Relaxed surfaces of CsLiAl2S2Te2 (C2/m)

Miller indices refer to the conventional cell with roughly a = 20.0 Å, b = 6.1 Å, c = 7.9 Å, beta = 98.5°. A slab's termination, or an adsorbate's site, needn't be the most stable one. Unless it was free, the lattice is the bulk crystal's, which may come from another functional.

A (51-2) slab (28 Al, 14 Cs, 14 Li, 28 S and 28 Te atoms), relaxed in r2SCAN+rVV10 with the first 32 atoms held:
112
Lattice="12.1606 0 0 -1.0887 14.4147 0 0 0 37.3807" pbc="T T F"
S 1.518 1.6 16.181
Te 6.077 14.331 16.271
Cs 6.208 7.141 16.47
Al 12.052 0.059 16.654
Li 1.888 6.514 16.663
Al 3.89 12.985 16.681
Te 5.033 3.557 17.245
S 4.308 10.81 17.258
S 0.232 4.854 17.429
Te -0.493 12.107 17.442
Al 5.738 1.191 18.033
Al 0.651 2.679 18.006
Li 2.652 9.15 18.024
Cs 10.493 8.522 18.217
Te 10.624 1.332 18.416
S 3.022 14.064 18.506
S 3.031 6.821 18.875
Te 8.679 5.138 18.965
Cs 7.721 12.363 19.163
Al 1.404 5.28 19.348
Al 6.492 3.791 19.375
Li 3.401 11.735 19.357
Te 6.546 8.778 19.938
S 6.91 1.617 19.952
Te 2.109 2.913 20.136
S 1.746 10.075 20.122
Al 7.251 6.412 20.727
Al 2.164 7.9 20.7
Li 4.166 14.372 20.717
Cs -0.154 13.744 20.911
Te -0.023 6.554 21.11
S 5.624 4.87 21.2
Te 0.346 13.253 7.938
Al 10.912 11.643 8.95
Te 11.391 2.394 9.21
S 11.165 9.581 9.343
Al 0.015 0.057 9.802
Cs 4.707 7.077 10.247
S 9.56 12.777 10.333
Li 10.387 7.696 10.522
Te 3.088 3.773 10.855
S 9.508 5.436 10.952
Al 0.815 2.534 11.203
Cs 1.758 11.19 11.209
Li 9.982 10.449 11.258
S 1.251 0.326 11.745
Al 8.077 3.913 11.673
Te 0.997 7.437 11.763
Te 8.056 1.493 11.86
S 8.395 8.793 11.998
Al 1.707 5.064 12.611
Li 10.636 13.183 12.563
Al 8.641 6.629 12.668
Cs 6.533 12.462 12.89
S 0.056 3.581 13.122
Te 6.433 5.321 13.101
Te 4.515 9.144 13.51
S 11.065 10.818 13.485
Cs 4.664 1.939 13.791
Li 0.456 1.258 13.911
Al 2.334 7.752 13.964
Al 9.46 9.248 13.964
S 2.803 5.605 14.563
Te 2.434 12.766 14.55
S 9.803 14.06 14.72
Te 10.133 6.887 14.787
Li 1.139 3.928 15.323
Al 3.131 10.394 15.333
Al 10.213 11.891 15.308
Cs 9.051 3.183 15.442
Te 8.038 10.521 15.74
S 1.509 8.85 15.793
Te 10.176 10.364 21.641
S 4.544 12.035 21.588
Cs 10.252 3.288 21.939
Al 2.923 10.491 22.048
Li 6.003 2.543 22.058
Al 8.002 8.994 22.073
Te 8.081 13.998 22.594
S 8.411 6.825 22.661
S 4.339 0.865 22.818
Te 3.62 8.119 22.831
Al 8.755 11.637 23.417
Al 3.72 13.134 23.417
Li 6.686 5.212 23.47
Cs 2.479 4.531 23.59
S 7.149 10.067 23.896
Te 1.539 11.741 23.871
Te 0.709 1.15 24.279
S 7.086 2.889 24.259
Cs -0.48 8.423 24.491
Al 9.574 14.256 24.713
Al 5.436 1.406 24.77
Li 7.578 7.702 24.818
S 9.819 12.092 25.382
Te 11.247 4.978 25.521
S 5.891 6.144 25.635
Te 5.056 13.448 25.618
Al 11.226 2.558 25.708
Li 8.232 10.436 26.123
Al 6.327 3.936 26.178
Cs 4.295 9.695 26.172
S 9.795 1.035 26.428
Te 4.054 2.697 26.526
Li 7.827 13.189 26.859
S 8.654 8.108 27.048
Cs 1.347 13.808 27.133
Al 7.128 6.413 27.578
S 7.05 11.304 28.037
Te 7.911 4.076 28.17
Al 7.302 9.242 28.431
Te 5.707 7.632 29.443

A (20-1) slab (8 Al, 4 Cs, 4 Li, 8 S and 8 Te atoms), relaxed in r2SCAN+rVV10 with the first 14 atoms held:
32
Lattice="6.0669 0 0 3.0335 11.7761 0 0 0 32.4624" pbc="T T F"
Cs 6.067 11.593 13.387
S 3.033 8.849 14.368
Te 3.033 3.892 14.799
S 6.067 6.74 14.751
Te 6.067 0.908 15.603
Al 4.544 8.028 15.878
Al 7.589 8.028 15.878
Al 1.522 2.775 16.584
Al 4.544 2.775 16.584
Te 6.067 9.895 16.86
S 6.067 4.063 17.711
Te 3.033 6.911 17.664
S 3.033 1.953 18.094
Cs 3.033 10.986 19.076
Te 6.067 5.925 8.741
Te 3.033 9.281 8.902
Al 4.534 7.549 10.028
Al 7.6 7.549 10.028
S 3.033 6.366 11.401
S 6.067 8.573 11.448
Cs 6.067 4.168 12.146
Li 4.506 7.544 12.942
Li 7.628 7.544 12.942
Li 1.561 3.259 19.52
Li 4.506 3.259 19.52
Cs 6.067 6.635 20.316
S 6.067 2.229 21.015
S 3.033 4.437 21.062
Al 1.533 3.254 22.434
Al 4.534 3.254 22.434
Te 3.033 1.522 23.561
Te 6.067 4.877 23.721

A (20-1) slab (12 Al, 6 Cs, 6 Li, 12 S and 12 Te atoms), relaxed in r2SCAN+rVV10 with the first 12 atoms held:
48
Lattice="6.0669 0 0 3.0335 11.7761 0 0 0 39.0713" pbc="T T F"
Te 6.067 9.895 16.86
S 6.067 4.063 17.711
Te 3.033 6.911 17.664
S 3.033 1.953 18.094
Cs 3.033 10.986 19.076
Li 1.532 3.276 19.536
Li 4.535 3.276 19.536
Cs 6.067 7.343 19.996
S 3.033 4.6 20.977
S 6.067 2.49 21.36
Te 6.067 11.418 21.408
Te 3.033 8.434 22.211
Te 6.067 5.849 8.779
Te 3.033 9.204 8.983
Al 4.533 7.455 10.086
Al 7.601 7.455 10.086
S 3.033 6.27 11.457
S 6.067 8.457 11.515
Cs 6.067 4.093 12.187
Li 4.493 7.451 13.014
Li 7.64 7.451 13.014
Cs 6.067 11.447 13.361
S 3.033 8.853 14.398
Te 3.033 3.861 14.755
S 6.067 6.681 14.857
Te 6.067 0.928 15.553
Al 4.548 8.025 15.899
Al 7.586 8.025 15.899
Al 1.523 2.778 16.571
Al 4.544 2.778 16.571
Al 1.523 3.775 22.501
Al 4.544 3.775 22.501
Al 4.552 10.304 23.172
Al 7.582 10.304 23.172
Te 6.067 5.625 23.518
S 3.033 11.648 24.214
Te 3.033 2.692 24.316
S 6.067 9.476 24.674
Cs 3.033 6.882 25.711
Li 4.607 10.878 26.057
Li 7.527 10.878 26.057
Cs 6.067 2.46 26.884
S 3.033 0.283 27.615
S 3.033 9.872 27.556
Al 4.567 10.874 28.985
Al 7.566 10.874 28.985
Te 6.067 9.125 30.089
Te 6.067 0.704 30.293

A (71-2) slab (24 Al, 12 Cs, 12 Li, 24 S and 24 Te atoms), relaxed in r2SCAN+rVV10 with the first 52 atoms held:
96
Lattice="14.4558 0 0 -4.1766 14.2846 0 0 0 33.8225" pbc="T T F"
S -2.695 12.137 13.25
Al 8.478 8.878 13.366
Al 11.986 0.654 13.596
S 4.527 11.68 13.713
Cs 2.477 7.08 13.927
Li -0.345 12.497 14.047
S -0.27 1.012 14.115
Te 7.017 1.183 14.069
Te 9.656 6.714 14.2
Al 5.942 10.062 14.505
Al 9.43 1.847 14.744
Te 5.715 5.194 15.05
S 1.186 10.897 15.134
Te 8.355 10.726 15.18
Li -2.916 13.697 15.202
Cs 12.895 4.828 15.323
S 10.844 0.229 15.536
Al 3.386 11.254 15.653
Al 6.893 3.03 15.883
S -0.565 14.056 16
Cs -2.616 9.456 16.213
Li 13.195 0.588 16.334
S 9.093 3.388 16.402
Te 1.924 3.559 16.356
Te 4.564 9.09 16.486
Al 0.849 12.438 16.792
Al 4.337 4.223 17.031
Te 0.623 7.571 17.336
S 10.549 13.273 17.421
Li 10.624 1.788 17.489
Te 3.262 13.102 17.467
Cs 7.802 7.204 17.609
S 5.752 2.605 17.823
Al -1.707 13.631 17.94
Al 1.801 5.406 18.17
S 12.975 2.148 18.286
Cs 6.748 11.832 18.5
Li 8.103 2.964 18.62
Te 11.288 5.935 18.642
S 4.001 5.764 18.689
Te -0.529 11.466 18.773
Al -0.067 0.529 19.079
Al -0.755 6.599 19.317
Te 9.986 9.947 19.623
S 9.633 1.364 19.707
Te 2.347 1.194 19.754
Li 5.531 4.164 19.775
Cs 2.71 9.581 19.896
S 0.66 4.981 20.109
Al 11.833 1.722 20.226
Al 11.164 7.783 20.456
S 7.882 4.524 20.573
Te 2.159 12.331 8.031
Al 3.629 10.781 9.293
Te -1.532 10.61 9.588
S 5.715 10.855 9.607
Al 0.839 11.335 10.091
Te 1.472 0.464 10.449
Cs 4.551 14.142 10.809
S 2.409 9.796 10.894
Li 7.609 10.381 10.897
Al -1.582 12.546 11.256
S 9.718 9.292 11.515
Li 4.79 10.155 11.716
Cs 7.618 4.87 11.801
S 0.649 12.909 11.792
Te 7.985 13.121 11.763
Al 10.405 13.785 12.406
Al 11.181 8 12.544
Te 10.772 2.789 12.723
S 6.3 8.607 12.782
Te -0.875 7.851 12.874
Li 2.132 11.3 12.866
Cs 3.434 2.044 13.224
Cs 5.93 0.333 20.598
Te 6.062 8.81 20.949
Li 3.054 5.361 20.957
S -1.114 8.054 21.04
Te 8.87 13.872 21.1
Al 8.462 8.661 21.278
Al 9.238 2.876 21.416
S 4.538 3.752 22.031
Cs -2.431 11.791 22.022
Te 11.657 3.54 22.059
Li 0.396 6.506 22.106
S 9.925 7.368 22.308
Al 6.769 4.115 22.567
Li 12.034 6.279 22.925
S 2.778 6.865 22.928
Cs 0.636 2.518 23.014
Te 7.891 1.912 23.373
Al 4.348 5.326 23.731
S -0.528 5.805 24.216
Te 6.718 6.051 24.234
Al 1.558 5.879 24.529
Te 3.028 4.329 25.791

A (71-2) slab (36 Al, 18 Cs, 18 Li, 36 S and 36 Te atoms), relaxed in r2SCAN+rVV10 with the first 50 atoms held:
144
Lattice="14.4558 0 0 -4.1766 14.2846 0 0 0 40.6823" pbc="T T F"
Al 0.849 12.438 16.792
Al 4.337 4.223 17.031
Te 0.623 7.571 17.336
S 10.549 13.273 17.421
Li 10.624 1.788 17.489
Te 3.262 13.102 17.467
Cs 7.802 7.204 17.609
S 5.752 2.605 17.823
Al -1.707 13.631 17.94
Al 1.801 5.406 18.17
S 12.975 2.148 18.286
Cs 6.748 11.832 18.5
Li 8.103 2.964 18.62
Te 11.288 5.935 18.642
S 4.001 5.764 18.689
Te -0.529 11.466 18.773
Al -0.067 0.529 19.079
Al -0.755 6.599 19.317
Te 9.986 9.947 19.623
S 9.633 1.364 19.707
Te 2.347 1.194 19.754
Li 5.531 4.164 19.775
Cs 2.71 9.581 19.896
S 0.66 4.981 20.109
Al 11.833 1.722 20.226
Al 11.164 7.783 20.456
S 7.882 4.524 20.573
Cs 1.655 14.209 20.787
Li 3.01 5.34 20.907
Te 6.195 8.311 20.929
S -1.092 8.14 20.975
Te 8.835 13.842 21.059
Al 9.297 2.906 21.365
Al 8.608 8.975 21.604
Te 4.894 12.323 21.91
Te 11.71 3.57 22.04
S 4.541 3.74 21.994
Li 0.439 6.54 22.062
Cs -2.383 11.957 22.182
S 10.023 7.357 22.396
Al 6.741 4.098 22.513
Al 6.072 10.159 22.743
S 2.79 6.9 22.859
Cs 0.739 2.3 23.073
Li -2.082 7.716 23.194
Te 1.103 10.687 23.215
Te 7.919 1.934 23.346
S 8.272 10.516 23.262
Al 4.204 5.282 23.652
Al 3.516 11.351 23.89
Te 2.218 12.222 8.015
Al 3.674 10.709 9.336
Te -1.507 10.591 9.627
S 5.758 10.776 9.666
Al 0.874 11.308 10.095
Te 1.492 0.496 10.409
Cs 4.612 14.108 10.765
S 2.432 9.783 10.957
Li 7.607 10.234 11.009
Al -1.545 12.589 11.218
S 9.764 9.193 11.619
S 0.694 12.936 11.74
Cs 7.692 4.91 11.846
Li 4.815 10.135 11.779
Te 8.049 13.031 11.781
Al -4.013 13.834 12.384
Al 11.191 7.833 12.612
Te 10.809 2.733 12.654
Te -0.861 7.57 12.741
S 6.356 8.591 12.843
Li 2.178 11.36 12.868
Cs 3.425 2.058 13.241
S -2.632 12.221 13.241
Al 8.534 8.815 13.479
Al 12.017 0.591 13.566
S 4.558 11.672 13.744
Cs 2.524 7.282 13.949
Te 7.035 1.206 14
Li -0.31 12.501 13.96
S -0.263 1.052 14.1
Te 9.701 6.663 14.383
Al 5.977 10.058 14.551
Al 9.462 1.859 14.694
Te 5.681 5.162 15.013
S 1.194 10.91 15.114
Li -2.954 13.659 15.186
Cs 12.877 4.709 15.306
Te 8.384 10.665 15.294
S 10.857 0.247 15.515
Al 3.389 11.255 15.655
Al 6.888 3 15.869
S -0.565 14.047 16.004
Cs -2.447 9.498 16.093
Li 13.214 0.607 16.321
S 9.081 3.368 16.378
Te 1.926 3.566 16.351
Te 4.571 9.104 16.528
Te 3.971 0.401 24.154
Te 6.616 5.939 24.332
S -0.539 6.136 24.304
Li 9.784 8.898 24.361
Cs 10.989 0.006 24.589
S 4.93 9.742 24.678
Al 1.653 6.504 24.813
Al 0.976 12.535 25.027
S -2.315 9.257 25.167
Cs 10.12 4.796 25.376
Te 10.437 13.124 25.388
Li 7.319 10.131 25.497
S 3.171 12.879 25.569
Te 2.861 4.343 25.669
Al -0.92 7.646 25.988
Al -1.612 13.731 26.131
Te 13.296 2.841 26.3
S 8.804 8.453 26.582
Cs 6.018 2.223 26.733
Te 1.507 8.298 26.682
Li 4.675 11.288 26.722
S -0.193 12.118 26.938
Al 10.981 8.913 27.116
Al 0.008 0.69 27.204
Cs 5.117 7.447 27.442
S 6.997 11.568 27.442
S 2.186 0.913 27.84
Li 2.187 12.429 27.815
Te 9.403 1.935 27.942
Te 12.189 6.771 28.028
Al 11.807 1.671 28.07
Al 8.378 9.956 28.299
Cs 0.85 4.595 28.837
Te 10.772 10.758 28.901
S 3.671 10.853 28.942
Li -0.45 13.654 28.904
S 13.234 0.312 29.063
Al 5.91 11.2 29.465
Li -3.242 13.555 29.674
S 1.933 14.006 29.725
Cs -0.247 9.681 29.917
Te 7.05 9.009 30.274
Al 3.491 12.481 30.587
S -1.393 13.013 31.017
Te 5.872 13.198 31.055
Al 0.691 13.08 31.347
Te 2.147 11.567 32.668
